Relaxed surfaces of La3Cu3Bi2Sb2 (I213)

Miller indices refer to the conventional cell with roughly a = 10.0 Å. A slab's termination, or an adsorbate's site, needn't be the most stable one. Unless it was free, the lattice is the bulk crystal's, which may come from another functional.

A (211) slab (12 Bi, 18 Cu, 18 La and 12 Sb atoms), relaxed in r2SCAN with the first 20 atoms held:
60
Lattice="8.648 0 0 0 14.1222 0 0 0 27.0046" pbc="T T F"
Bi 2.421 8.192 11.897
Sb 6.758 13.023 11.915
La 3.618 11.492 12.03
La 7.913 9.727 12.05
La 5.03 1.765 12.529
Cu 0.681 12.357 12.493
La 0.735 5.296 12.57
Cu 5.085 8.826 12.606
Cu 2.202 2.697 13.031
Cu 6.446 4.462 13.087
Sb 6.758 7.061 13.819
Bi 2.421 0 13.855
Bi 8.186 2.4 13.935
Sb 3.875 4.63 13.953
Cu 0.681 7.895 14.106
Cu 5.085 13.191 14.05
Bi 1.385 10.592 14.588
Sb 5.67 10.592 14.588
La 3.618 7.926 15.087
La 7.913 13.222 15.108
Bi 8.139 1.195 7.669
Sb 3.756 5.846 7.735
La 0.721 4.252 8.123
La 4.935 2.801 8.189
Cu 6.234 5.518 8.524
Cu 2.071 1.606 8.605
La 2.389 8.717 8.662
La 6.725 12.471 8.727
Cu 8.065 9.704 9.127
Cu 3.621 11.586 9.136
Bi 8.237 7.072 9.417
Sb 3.95 14.116 9.467
Bi 5.388 9.517 9.6
Sb 1.054 11.649 9.691
Cu 6.475 0.917 10.018
Cu 2.207 6.067 9.981
Bi 7.12 3.572 10.525
Sb 2.756 3.506 10.553
La 0.692 0.878 11.053
La 4.993 6.161 11.097
Bi 5.298 1.1 15.936
Sb 1.006 5.992 15.916
La 2.173 2.709 16.134
La 6.506 4.401 16.124
Cu 8.05 1.779 16.642
Cu 3.677 5.301 16.575
La 7.804 8.929 16.57
La 3.507 12.292 16.609
Cu 4.943 9.727 17.336
Cu 0.525 11.573 17.531
Cu 7.837 6.028 17.949
Sb 6.581 11.72 18.011
Sb 0.974 14.113 17.95
Cu 3.38 1.037 18.08
Bi 5.288 7.116 18.072
Bi 2.266 9.482 18.08
Sb 8.558 3.534 18.662
Bi 4.3 3.53 18.765
La 6.585 0.903 18.942
La 2.129 6.015 18.922

A (110) slab (16 Bi, 24 Cu, 24 La and 16 Sb atoms), relaxed in r2SCAN:
80
Lattice="9.9859 0 0 0 14.1222 0 0 0 29.7622" pbc="T T F"
Bi 9.244 3.586 8.028
Cu 1.201 1.786 8.185
La 1.095 8.988 8.169
Bi 4.153 10.46 8.324
Cu 0.078 6.05 8.901
Cu 4.839 13.113 8.89
La 2.578 4.13 8.991
La 7.318 11.143 9.02
Bi 5.737 4.745 9.432
Sb 3.219 0.97 9.542
Sb 8.311 8.05 9.511
Bi 0.641 11.818 9.549
Cu 7.284 2.54 9.634
Sb 6.752 0.008 10.379
La 5.116 7.946 10.44
Cu 2.561 9.706 10.523
La 9.857 1.03 10.641
Sb 1.886 7.036 10.574
La 8.673 5.172 11.263
La 3.678 12.358 11.323
Cu 3.79 5.259 11.38
Cu 8.63 12.375 11.354
La 5.159 2.585 12.028
Sb 1.775 3.533 12.085
Sb 6.731 10.579 12.089
Cu 2.506 0.97 12.153
Cu 7.573 7.983 12.157
La 0.037 9.73 12.24
Bi 5.833 5.923 13.108
Sb 3.296 9.485 13.099
Bi 0.778 13.02 13.131
Sb 8.3 2.452 13.176
Cu 0.036 4.385 13.949
Cu 4.979 11.428 13.937
La 2.548 6.198 13.982
La 7.498 13.267 13.997
Bi 4.231 0.021 14.181
Bi 9.239 7.043 14.195
La 1.259 1.783 14.892
Cu 6.325 1.779 14.879
Cu 1.332 8.812 14.883
La 6.252 8.809 14.87
Bi 4.246 3.548 15.567
Bi 9.224 10.571 15.581
La 7.541 4.394 15.781
Cu 5.029 6.206 15.813
La 2.505 11.447 15.765
Cu 9.971 13.285 15.825
Sb 3.307 8.139 16.586
Bi 5.77 11.694 16.632
Sb 8.289 1.107 16.663
Bi 0.84 4.669 16.654
La 5.03 0.861 17.522
Cu 2.58 2.609 17.605
Cu 7.499 9.622 17.609
Sb 1.738 0.012 17.673
Sb 6.768 7.058 17.677
La 0.166 8.007 17.735
Cu 8.782 5.333 18.383
Cu 3.637 12.339 18.408
La 8.671 12.356 18.439
La 3.68 5.419 18.499
La 4.864 9.561 19.121
Cu 7.554 0.886 19.239
Sb 6.879 3.556 19.188
La 0.123 2.645 19.322
Sb 1.759 10.584 19.383
Cu 2.291 8.051 20.128
Sb 8.212 9.621 20.22
Bi 5.634 12.896 20.213
Sb 3.318 2.541 20.251
Bi 0.744 5.847 20.33
La 2.325 13.571 20.742
La 7.571 6.462 20.771
Cu 5.071 4.541 20.861
Cu 9.832 11.601 20.872
Bi 9.146 0.131 21.438
La 6.088 1.604 21.593
Cu 6.194 8.805 21.577
Bi 4.251 7.006 21.734

A (211) slab (12 Bi, 18 Cu, 18 La and 12 Sb atoms), relaxed in r2SCAN with the first 23 atoms held:
60
Lattice="8.648 0 0 0 14.1222 0 0 0 27.3887" pbc="T T F"
Cu 3.564 7.895 11.415
Bi 4.267 10.592 11.897
Sb 8.553 10.592 11.897
La 6.501 7.926 12.396
La 2.147 13.222 12.417
Bi 8.186 1.131 13.282
Sb 3.875 5.962 13.301
La 5.03 2.666 13.436
La 0.735 4.431 13.415
Cu 6.446 5.296 13.879
La 2.147 8.826 13.914
Cu 2.202 1.765 13.991
La 6.501 12.357 13.956
Cu 7.967 9.758 14.417
Cu 3.564 11.523 14.473
Sb 3.875 0 15.204
Bi 8.186 7.061 15.241
Bi 5.304 9.461 15.321
Sb 0.993 11.691 15.339
Cu 2.202 6.13 15.436
Cu 6.446 0.834 15.492
Sb 2.787 3.531 15.973
Bi 7.15 3.531 15.973
Bi 1.37 3.798 7.816
Sb 5.689 3.323 7.909
La 3.368 1.224 8.39
La 7.644 5.885 8.45
Bi 5.28 8.224 9.083
Sb 1.024 12.978 9.111
La 6.537 11.288 9.449
La 2.091 9.857 9.519
La 8.053 1.799 9.752
La 3.721 5.268 9.82
Cu 7.967 8.731 9.845
Cu 3.547 12.477 9.822
Cu 5.13 2.679 10.4
Cu 0.717 4.468 10.403
Sb 1.031 7.048 11.004
Bi 5.374 14.116 10.982
Bi 2.439 2.444 11.29
Sb 6.772 4.577 11.311
Cu 8.006 13.18 11.31
La 0.738 0.983 16.537
La 5.015 6.053 16.622
La 7.929 9.774 17.427
La 3.62 11.545 17.41
Bi 2.499 8.289 17.523
Sb 6.793 13 17.465
La 4.808 1.925 17.929
Cu 0.747 12.578 17.888
La 0.757 5.278 18.012
Cu 5.157 8.64 17.998
Cu 1.953 2.49 19.103
Bi 7.863 2.623 19.173
Cu 6.166 4.764 19.244
Cu 0.524 7.888 19.238
Cu 4.898 13.423 19.152
Sb 3.589 4.537 19.403
Sb 6.732 7.295 19.487
Bi 2.308 13.937 19.622

A (211) slab (12 Bi, 18 Cu, 18 La and 12 Sb atoms), relaxed in r2SCAN with the first 23 atoms held:
60
Lattice="8.648 0 0 0 14.1222 0 0 0 27.3887" pbc="T T F"
Cu 3.564 7.895 11.415
Bi 4.267 10.592 11.897
Sb 8.553 10.592 11.897
La 6.501 7.926 12.396
La 2.147 13.222 12.417
Bi 8.186 1.131 13.282
Sb 3.875 5.962 13.301
La 5.03 2.666 13.436
La 0.735 4.431 13.415
Cu 6.446 5.296 13.879
La 2.147 8.826 13.914
Cu 2.202 1.765 13.991
La 6.501 12.357 13.956
Cu 7.967 9.758 14.417
Cu 3.564 11.523 14.473
Sb 3.875 0 15.204
Bi 8.186 7.061 15.241
Bi 5.304 9.461 15.321
Sb 0.993 11.691 15.339
Cu 2.202 6.13 15.436
Cu 6.446 0.834 15.492
Sb 2.787 3.531 15.973
Bi 7.15 3.531 15.973
Bi 1.37 3.799 7.816
Sb 5.689 3.324 7.908
La 3.368 1.226 8.387
La 7.646 5.891 8.45
Bi 5.274 8.226 9.083
Sb 1.022 12.981 9.109
La 6.538 11.288 9.446
La 2.08 9.847 9.517
La 8.055 1.801 9.752
La 3.723 5.268 9.826
Cu 7.966 8.731 9.841
Cu 3.538 12.475 9.835
Cu 5.131 2.677 10.399
Cu 0.717 4.469 10.402
Sb 1.029 7.046 11.016
Bi 5.379 14.114 10.977
Bi 2.437 2.445 11.291
Sb 6.773 4.58 11.308
Cu 8.007 13.178 11.31
La 0.735 0.986 16.552
La 5.016 6.045 16.603
La 7.928 9.762 17.426
La 3.619 11.534 17.409
Bi 2.491 8.27 17.516
Sb 6.801 12.997 17.46
La 4.844 1.904 17.929
Cu 0.753 12.571 17.886
La 0.7 5.236 17.999
Cu 5.148 8.619 17.998
Cu 1.946 2.465 19.134
Cu 6.177 4.731 19.23
Cu 0.515 7.855 19.225
Cu 4.909 13.402 19.154
Bi 7.87 2.581 19.281
Sb 3.586 4.518 19.338
Sb 6.72 7.268 19.489
Bi 2.324 13.917 19.621

A (310) slab (16 Bi, 24 Cu, 24 La and 16 Sb atoms), relaxed in r2SCAN with the first 32 atoms held:
80
Lattice="9.9859 0 0 -4.9929 15.7891 0 0 0 27.9733" pbc="T T F"
La 2.496 1.966 12.186
La 4.993 5.945 12.17
Bi 9.186 1.073 12.335
Bi 0.8 11.62 12.273
Sb 6.712 8.982 12.363
Cu -3.676 15 12.557
La 1.223 15 12.557
Bi 5.792 2.59 12.841
Sb 1.719 5.228 12.75
Bi 4.193 13.137 12.779
La 0 8.265 12.943
La -2.496 12.245 12.927
Cu 7.489 6.732 13.675
Cu 4.993 10.592 13.719
Sb 3.274 8.49 13.838
La -1.223 3.947 14.136
Cu 3.676 3.947 14.136
Sb -1.719 15.193 14.434
Cu 7.489 1.162 14.596
Cu 0 13.091 14.552
La 2.496 11.439 15.344
La 4.993 15.418 15.328
Bi 5.792 5.304 15.431
Sb 1.719 2.666 15.521
Bi -0.8 10.547 15.493
Cu 1.317 8.684 15.715
La 6.216 8.684 15.715
Bi -0.8 6.821 15.936
Sb 1.719 14.702 15.908
Bi 5.792 12.064 15.998
La 4.993 1.949 16.101
La 2.496 5.929 16.085
La 3.551 0.732 8.061
Cu 8.58 0.713 8.245
Sb 3.258 12.084 8.171
Cu 4.886 10.043 8.439
Cu -2.346 13.721 8.468
Bi 0.649 2.248 8.75
Bi 4.198 7.375 8.963
La 0.137 12.213 9.008
Sb 1.536 15.287 9.107
Bi 4.293 3.608 9.35
La -2.547 8.263 9.324
Sb -3.127 11.414 9.441
La 1.422 5.503 9.463
Cu 6.132 5.527 9.598
Bi 0.738 8.841 9.599
La 5.066 14.375 9.731
La 7.437 2.676 10.02
Cu 2.495 13.081 10.525
Cu 4.956 1.142 10.58
Sb -1.711 14.835 10.805
La 3.718 10.267 10.946
Cu -1.254 10.248 11.005
Sb -1.672 5.637 11.126
Cu 0.053 3.566 11.331
Cu 2.52 7.503 11.368
Cu 2.509 0.398 16.913
Cu 0.03 4.308 16.875
Sb 8.28 2.312 17.085
La -1.253 13.441 17.312
Cu 3.739 13.461 17.285
Sb 3.278 8.778 17.484
Cu -2.436 10.627 17.696
Cu 4.945 6.834 17.806
La 7.455 5.336 18.365
Cu 6.06 2.502 18.643
La -0.092 9.013 18.557
Bi -4.257 14.865 18.66
La 1.47 2.493 18.81
Bi 4.227 4.449 18.868
Sb 1.831 12.424 18.89
Sb 6.669 8.452 19.002
La 2.468 15.538 18.955
Bi 0.711 5.645 19.176
La 5.197 11.414 19.222
Bi 4.205 0.577 19.283
Cu 2.52 10.143 19.357
Cu -0.162 13.765 19.856
Sb -1.696 11.646 20.045

A (100) slab (12 Bi, 18 Cu, 18 La and 12 Sb atoms), relaxed in r2SCAN with the first 26 atoms held:
60
Lattice="9.9859 0 0 0 9.9859 0 0 0 30.5244" pbc="T T F"
Bi 5.792 5.792 12.295
Bi 4.193 9.186 12.295
La 4.993 2.496 12.718
Cu 0 7.489 12.813
Sb 8.266 1.719 13.215
Sb 1.719 3.274 13.215
La 1.223 0 13.992
Cu 6.31 0 13.992
Cu 3.676 4.993 13.992
La 8.763 4.993 13.992
Sb 1.719 6.712 14.769
Sb 8.266 8.266 14.769
Cu 0 2.496 15.171
La 4.993 7.489 15.266
Bi 4.193 0.8 15.689
Bi 5.792 4.193 15.689
La 7.489 1.223 16.489
La 2.496 3.77 16.489
Cu 7.489 6.31 16.489
Cu 2.496 8.669 16.489
Bi 0.8 0.8 17.288
Bi 9.186 4.193 17.288
La 0 7.489 17.711
Cu 4.993 2.496 17.806
Sb 3.274 6.712 18.208
Sb 6.712 8.266 18.208
Sb 3.305 6.728 8.322
Sb 6.681 8.251 8.322
Cu 4.993 2.496 8.452
La 6.125 5.172 8.98
La 3.861 9.806 8.98
Cu 1.4 5.163 9.145
Cu 8.586 9.816 9.145
Sb 6.966 1.795 9.683
Sb 3.019 3.198 9.683
Cu 4.993 7.489 10.265
La 0 2.496 10.495
Bi 9.149 5.766 10.609
Bi 0.837 9.212 10.609
Cu 2.506 1.27 11.503
Cu 7.48 3.723 11.503
La 2.482 6.212 11.487
La 7.504 8.767 11.487
La 6.216 5.02 18.955
Cu 1.299 5.062 19.023
Cu 8.687 9.916 19.023
La 3.77 9.959 18.955
Sb 6.793 1.685 19.814
Sb 3.193 3.308 19.814
La 0 2.496 20.023
Cu 4.993 7.489 20.205
Bi 9.322 5.657 20.938
Bi 0.663 9.322 20.938
Cu 2.573 1.15 21.253
Cu 7.413 3.843 21.253
La 2.505 6.484 21.421
La 7.481 8.495 21.421
La 4.993 2.496 22.29
Bi 5.755 5.747 22.353
Bi 4.23 9.232 22.353

A (301) slab (16 Bi, 24 Cu, 24 La and 16 Sb atoms), relaxed in r2SCAN with the first 32 atoms held:
80
Lattice="9.9859 0 0 4.9929 15.7891 0 0 0 28.3167" pbc="T T F"
La 9.986 3.561 11.854
La 7.489 7.476 11.87
Sb 11.705 13.227 11.975
Sb 3.274 2.666 12.079
Bi 5.792 10.547 12.051
Cu 1.317 0.789 12.273
La 6.216 0.789 12.273
Bi 10.785 6.821 12.495
Sb 8.266 14.702 12.466
Sb 6.712 4.141 12.571
La 12.482 9.892 12.676
La 4.993 13.807 12.692
Cu 4.993 8.267 13.523
Cu 7.489 12.302 13.479
Bi 9.186 10.041 13.568
La 3.77 5.526 13.852
Cu 8.669 5.526 13.852
Bi 9.186 1.011 14.136
Cu 4.993 2.785 14.181
Cu 12.482 14.539 14.225
La 2.496 1.16 15.028
La 9.986 13.034 15.012
Sb 6.712 6.912 15.133
Bi 10.785 4.231 15.209
Sb 13.259 12.14 15.237
La 6.216 10.263 15.431
Cu 11.303 10.263 15.431
Sb 3.274 8.386 15.624
Bi 5.792 0.506 15.653
Sb 6.712 13.614 15.729
La 7.489 3.577 15.834
La 9.986 7.492 15.85
Bi 9.05 13.775 7.899
Cu 7.642 11.392 8.181
Sb 8.262 8.942 8.807
La 12.378 13.812 8.844
Bi 5.855 0.981 8.871
Sb 1.849 3.837 8.873
La 5.022 9.832 8.98
Bi 5.74 13.123 9.049
La 10.877 6.866 9.101
Sb 8.191 5.027 9.227
Cu 6.558 7.01 9.272
Sb 11.798 10.415 9.388
La 2.453 0.501 9.484
La 5.033 4.136 9.695
Cu 7.559 2.72 10.296
Bi 9.2 0.583 10.387
Cu 9.921 14.62 10.369
La 8.821 11.849 10.705
Cu 13.677 11.848 10.717
Bi 4.175 7.218 10.862
Cu 10.006 9.107 10.927
Cu 2.486 5.06 11.112
Cu 9.959 1.895 16.721
Cu 2.452 6.009 16.686
Bi 4.164 3.821 16.898
Cu 8.666 14.986 16.985
La 13.799 14.976 17.028
Bi 9.189 10.499 17.209
Cu 7.507 8.284 17.36
Cu 4.982 12.264 17.388
La 5.047 6.831 17.935
Sb 1.813 0.606 18.328
La 12.389 10.864 18.253
La 11.074 3.832 18.533
Cu 6.462 3.93 18.469
Sb 8.112 5.914 18.509
Bi 10.733 13.858 18.613
La 5.036 1.201 18.724
Sb 8.291 2.115 18.955
Bi 5.923 10.01 18.968
La 7.453 13.058 18.951
Sb 11.896 7.292 19.107
Cu 12.74 15.441 19.581
Cu 3.838 8.722 19.841
La 8.96 8.904 19.941
Bi 4.236 13.173 19.916
Cu 9.964 6.126 20.132
Cu 10.047 11.606 20.112

A (321) slab (16 Bi, 24 Cu, 24 La and 16 Sb atoms), relaxed in r2SCAN with the first 34 atoms held:
80
Lattice="8.648 0 0 -2.8827 21.572 0 0 0 25.9139" pbc="T T F"
Bi 5.304 20.494 11.083
Cu 5.085 14.884 11.158
La 3.618 17.523 11.197
La 5.03 0.401 11.524
La 6.501 5.762 11.496
Sb -0.095 8.475 11.51
Bi 4.267 8.475 11.51
Cu -0.681 11.129 11.473
Bi 5.304 12.08 11.458
Cu 0.681 16.607 11.547
La 0.735 2.138 11.837
Cu -0.681 20.984 11.899
Sb 3.875 3.663 12.014
Bi 2.421 14.422 11.99
Sb -1.89 16.608 12.429
Cu 6.446 2.9 12.456
La 2.147 10.959 12.518
Sb 0.993 19.021 12.756
La 2.147 6.36 13.158
Cu 3.564 19.785 13.197
Cu -0.681 7.18 13.827
Bi -0.462 12.79 13.752
La 6.501 9.819 13.866
Cu 2.202 3.424 14.142
Bi -0.462 4.376 14.127
Sb 2.787 0.77 14.179
Bi 7.15 0.77 14.179
Cu 3.564 8.903 14.216
La 5.03 14.269 14.193
La -2.147 19.63 14.165
La 0.735 16.006 14.506
Cu 2.202 13.279 14.568
Bi 5.304 6.717 14.659
Sb 3.875 17.531 14.683
La 7.922 0.034 8.165
Bi 5.296 6.657 8.289
Cu 0.766 13.645 8.257
Bi 2.373 19.755 8.331
Cu 5.103 0.828 8.699
Bi 1.336 16.184 8.739
La 3.804 3.702 8.76
Sb 5.712 16.111 8.837
Cu 4.783 18.572 8.813
La 3.597 13.684 8.948
Cu 0.712 2.768 9.015
La 2.207 8.279 8.994
Bi 2.423 0.593 9.051
Sb 0.84 11.276 9.191
Cu -0.797 6.988 9.302
La 6.361 9.722 9.263
Sb 6.78 2.694 9.603
Cu 3.608 10.734 9.579
Sb 1.074 5.23 9.733
La -0.689 18.559 9.785
Cu 3.595 5.983 10.514
La -0.708 14.105 10.648
Sb 1.023 8.868 14.942
Cu -2.116 16.724 15.149
La 4.99 3.147 15.19
Sb 3.772 11.281 15.487
La 2.078 20.266 15.768
Cu 6.153 12.036 16.232
Bi 2.389 5.105 16.52
La 0.63 2.144 16.553
Cu 2.094 17.175 16.657
Cu -0.893 20.893 16.658
La -0.691 6.403 16.805
La 0.619 12.058 16.762
Sb 2.617 14.629 16.949
Bi -1.758 14.569 16.998
Bi -0.446 18.238 16.951
Cu 5.031 5.351 17.084
La 3.656 8.337 17.052
Cu 6.269 1.225 17.335
Cu 0.314 9.168 17.289
Sb 3.685 1.141 17.481
Bi 5.135 20.65 17.473
Sb 6.604 9.821 17.573
La 5.092 17.226 17.639
Sb 6.753 3.702 18.042

A (321) slab (16 Bi, 24 Cu, 24 La and 16 Sb atoms), relaxed in r2SCAN with the first 34 atoms held:
80
Lattice="8.648 0 0 -2.8827 21.572 0 0 0 25.9139" pbc="T T F"
Bi 5.304 20.494 11.083
Cu 5.085 14.884 11.158
La 3.618 17.523 11.197
La 5.03 0.401 11.524
La 6.501 5.762 11.496
Sb -0.095 8.475 11.51
Bi 4.267 8.475 11.51
Cu -0.681 11.129 11.473
Bi 5.304 12.08 11.458
Cu 0.681 16.607 11.547
La 0.735 2.138 11.837
Cu -0.681 20.984 11.899
Sb 3.875 3.663 12.014
Bi 2.421 14.422 11.99
Sb -1.89 16.608 12.429
Cu 6.446 2.9 12.456
La 2.147 10.959 12.518
Sb 0.993 19.021 12.756
La 2.147 6.36 13.158
Cu 3.564 19.785 13.197
Cu -0.681 7.18 13.827
Bi -0.462 12.79 13.752
La 6.501 9.819 13.866
Cu 2.202 3.424 14.142
Bi -0.462 4.376 14.127
Sb 2.787 0.77 14.179
Bi 7.15 0.77 14.179
Cu 3.564 8.903 14.216
La 5.03 14.269 14.193
La -2.147 19.63 14.165
La 0.735 16.006 14.506
Cu 2.202 13.279 14.568
Bi 5.304 6.717 14.659
Sb 3.875 17.531 14.683
La 7.923 0.035 8.163
Bi 5.295 6.661 8.284
Cu 0.76 13.641 8.253
Bi 2.37 19.758 8.328
Cu 5.105 0.83 8.7
Bi 1.322 16.185 8.732
La 3.806 3.699 8.759
Sb 5.704 16.108 8.828
Cu 4.782 18.574 8.811
Bi 2.425 0.593 9.045
Cu 0.712 2.764 9.013
La 2.197 8.261 8.999
La 3.585 13.694 8.952
Sb 0.852 11.269 9.185
Cu -0.796 6.986 9.299
La 6.37 9.711 9.271
Sb 6.782 2.697 9.601
Cu 3.593 10.732 9.622
Sb 1.072 5.223 9.737
La -0.695 18.566 9.79
Cu 3.595 5.982 10.512
La -0.705 14.102 10.657
Sb 1.023 8.874 14.935
Cu -2.12 16.739 15.133
La 4.987 3.148 15.192
Sb 3.77 11.286 15.486
La 2.058 20.256 15.769
Cu 6.153 12.044 16.229
Bi 2.389 5.106 16.512
La 0.627 2.139 16.555
Cu 2.044 17.189 16.661
Cu -0.898 20.897 16.662
La -0.691 6.413 16.809
La 0.611 12.115 16.782
Bi -1.662 14.583 16.94
Sb 2.709 14.635 16.91
La 3.654 8.349 17.049
Bi -0.496 18.23 16.961
Cu 5.031 5.354 17.086
Cu 6.268 1.225 17.314
Cu 0.299 9.195 17.267
Bi 5.125 20.632 17.44
Sb 3.682 1.135 17.494
Sb 6.593 9.824 17.573
La 5.017 17.09 17.626
Sb 6.757 3.706 18.033

A (310) slab (32 Bi, 48 Cu, 48 La and 32 Sb atoms), relaxed in r2SCAN:
160
Lattice="9.9859 0 0 0 31.5781 0 0 0 28.2713" pbc="T T F"
La 3.54 0.728 8.093
Sb 3.341 12.111 8.231
Sb 8.251 27.89 8.171
Cu 8.54 0.705 8.255
Cu 4.837 9.963 8.398
Cu 9.877 25.829 8.423
Cu 2.653 29.507 8.554
Bi 0.622 2.224 8.749
Cu 7.529 13.578 8.917
Bi 9.202 23.165 8.945
Bi 4.215 7.342 8.955
La 0.241 12.31 9.049
La 5.132 27.971 9.001
Bi 5.669 18.074 9.077
Sb 6.501 31.064 9.143
La 7.47 8.201 9.33
Sb 6.85 11.294 9.347
Sb 1.692 15.267 9.29
La 2.431 24.022 9.328
Bi 4.294 3.581 9.366
La 1.426 5.486 9.419
Bi 9.247 19.282 9.361
La 6.469 21.194 9.415
Sb 1.858 27.197 9.45
Cu 6.127 5.49 9.624
Bi 0.768 8.843 9.56
Cu 1.079 21.233 9.608
Bi 5.71 24.627 9.563
La 4.909 14.729 9.727
La 0.059 30.18 9.746
La 2.465 18.373 9.962
La 7.418 2.638 10.082
Cu 9.934 16.885 10.437
Cu 7.468 28.879 10.528
Cu 4.935 1.132 10.629
Cu 2.576 13.093 10.6
Sb 8.272 14.944 10.791
La 8.705 26.059 10.917
Sb 3.257 30.63 10.859
La 3.773 10.29 10.955
Cu 8.778 10.26 10.955
Cu 3.739 26.035 10.993
Sb 8.317 5.599 11.127
Sb 3.278 21.41 11.168
Cu 0.057 3.533 11.316
Cu 2.529 7.517 11.309
Cu 7.502 23.311 11.29
Cu 5.016 19.41 11.393
La 7.509 17.817 12.099
La 9.939 21.741 12.132
La 2.488 1.961 12.23
La 4.968 5.989 12.185
Bi 0.83 11.657 12.283
Bi 5.772 27.441 12.281
Bi 9.207 1.037 12.387
Sb 6.759 9.005 12.378
Bi 4.234 16.909 12.435
Sb 1.726 24.795 12.384
La 1.213 15.04 12.571
Cu 6.304 15.04 12.573
Cu 1.274 30.784 12.616
La 6.209 30.794 12.602
Sb 1.744 5.207 12.659
Sb 6.713 21.037 12.709
Bi 4.254 13.166 12.776
Bi 9.186 28.925 12.763
Bi 5.751 2.573 12.926
La 0.058 8.299 12.9
La 7.526 12.27 12.854
Bi 0.8 18.381 12.887
La 5.021 24.052 12.878
La 2.49 28.024 12.909
Cu 7.533 6.721 13.575
Cu 2.507 22.528 13.595
Cu 5.006 10.591 13.708
Cu 9.949 26.371 13.702
Sb 3.27 8.487 13.798
Sb 8.237 24.288 13.783
Cu 3.653 3.945 14.14
La 8.74 3.931 14.118
Cu 8.646 19.738 14.131
La 3.747 19.753 14.153
Sb 8.263 15.197 14.474
Sb 3.245 30.973 14.488
Cu 0.013 13.092 14.563
Cu 4.956 28.891 14.569
Cu 7.499 1.155 14.677
Cu 2.54 16.962 14.697
Bi 0.758 21.111 15.345
Bi 5.793 5.303 15.384
La 2.533 11.413 15.417
La 5.051 15.385 15.372
La 7.483 27.237 15.362
La 0.028 31.209 15.393
Bi 9.247 10.518 15.495
Bi 4.193 26.337 15.508
Sb 1.72 2.647 15.562
Sb 6.737 18.476 15.612
Cu 1.311 8.643 15.698
La 6.206 8.644 15.7
La 1.216 24.468 15.669
Cu 6.266 24.477 15.656
Bi 9.227 6.775 15.836
Sb 1.766 14.679 15.894
Bi 4.214 22.647 15.885
Sb 6.719 30.467 15.887
Bi 5.823 12.027 15.988
La 7.481 21.722 16.041
Bi 0.78 27.821 15.991
La 4.946 1.942 16.14
La 9.961 17.695 16.087
La 2.516 5.867 16.172
Cu 0.023 4.274 16.878
Cu 2.51 0.373 16.981
Cu 7.522 16.166 16.962
Cu 5.05 20.15 16.955
Sb 8.271 2.274 17.103
Sb 3.325 18.085 17.145
Cu 3.785 13.424 17.316
La 8.766 13.394 17.316
Cu 8.732 29.227 17.278
Sb 8.25 24.631 17.412
La 3.712 29.202 17.354
Sb 3.279 8.74 17.481
Cu 9.928 22.551 17.642
Cu 7.569 10.591 17.672
Cu 2.476 26.382 17.743
Cu 4.941 6.799 17.834
La 2.425 21.046 18.189
La 7.457 5.31 18.309
La 9.902 8.954 18.544
La 5.052 25.081 18.525
Cu 1.134 18.193 18.647
Cu 6.072 2.45 18.663
Bi 5.761 14.84 18.711
Bi 0.717 30.635 18.708
Sb 6.851 28.065 18.821
La 1.476 2.489 18.856
Bi 4.254 4.402 18.91
Sb 1.857 12.389 18.925
La 2.477 15.483 18.941
La 6.419 18.198 18.852
Bi 9.287 20.103 18.906
La 7.424 31.239 18.943
Sb 6.685 8.417 18.982
Sb 1.508 24.198 19.128
Bi 0.676 5.61 19.194
La 5.234 11.373 19.222
Bi 4.209 0.519 19.326
Bi 9.207 16.342 19.316
La 0.139 27.291 19.27
Cu 2.536 10.106 19.354
Bi 5.615 21.459 19.522
Cu 7.646 25.755 19.718
Cu 4.884 29.433 19.848
Cu 9.83 13.72 19.873
Sb 8.334 11.573 20.04
Cu 3.547 22.979 20.016
Sb 3.258 27.371 20.1
La 8.533 22.955 20.178
